Relaxed structures: Fm-3m HfN(100) on R-3m CuInO2(01-12)

2 cells of HfN(100) on 1 of CuInO2(01-12), with [011] along [2-1-10]; the film is strained by +3.4% and −4.6% in the plane and +0.3% along its normal. The learned potential PET-MAD placed the film on the substrate, for up to three pairs of terminations. DFT then relaxed up to 6 Å on each side of the interface, with the rest of the substrate held and the rest of the film rigid, and the same atoms of each slab alone.

The slab of R-3m CuInO2(01-12) alone (9 Cu, 9 In and 18 O atoms), relaxed in r2SCAN+rVV10:
36
Lattice="3.2993 0 0 0 6.0915 0 0 0 35.84" pbc="T T F"
O 0 0.641 6.559
In 1.65 1.771 7.16
Cu 0.001 5.005 7.156
O 0.001 3.211 7.583
O 1.65 1.597 9.308
In 0 2.924 9.771
Cu 1.652 5.954 9.871
O 1.65 4.205 10.366
O 0 2.47 11.918
Cu 0 0.731 12.491
In 1.65 3.776 12.491
O 0 5.083 13.064
O 1.65 3.364 14.632
Cu 1.65 1.624 15.205
In 0 4.67 15.205
O 1.65 5.976 15.778
O 0 4.257 17.346
Cu 0 2.518 17.919
In 1.65 5.563 17.919
O 0 0.778 18.491
O 1.65 5.151 20.06
In 0 0.365 20.633
Cu 1.65 3.411 20.633
O 1.65 1.672 21.206
O 0 6.044 22.774
In 1.65 1.259 23.347
Cu 0 4.304 23.347
O 0 2.565 23.919
O 1.649 0.837 25.481
Cu 1.649 5.176 25.969
In 0 2.12 26.064
O 1.649 3.444 26.536
O 3.299 1.833 28.262
Cu 3.299 0.043 28.691
In 1.649 3.274 28.674
O 3.299 4.405 29.274

The strained slab of Fm-3m HfN(100) alone (12 Hf and 12 N atoms), relaxed in r2SCAN+rVV10:
24
Lattice="3.2993 0 0 0 6.0915 0 0 0 25.6" pbc="T T F"
N 1.649 2.903 7.086
N 1.649 5.949 7.086
Hf 3.298 1.38 7.267
Hf 3.298 4.426 7.267
N 3.298 1.38 9.377
Hf 1.648 2.903 9.447
N 3.298 4.426 9.377
Hf 1.648 5.949 9.447
Hf 3.298 1.381 11.63
Hf 3.298 4.426 11.63
N 1.648 2.904 11.713
N 1.648 5.949 11.713
N 3.298 1.381 13.925
Hf 1.649 2.904 13.925
N 3.298 4.426 13.925
Hf 1.649 5.949 13.925
Hf 3.299 1.38 16.175
N 1.652 2.903 16.199
Hf 3.299 4.425 16.175
N 1.652 5.949 16.199
Hf 1.652 2.904 18.341
Hf 1.652 5.949 18.341
N 0.005 1.381 18.537
N 0.005 4.427 18.537
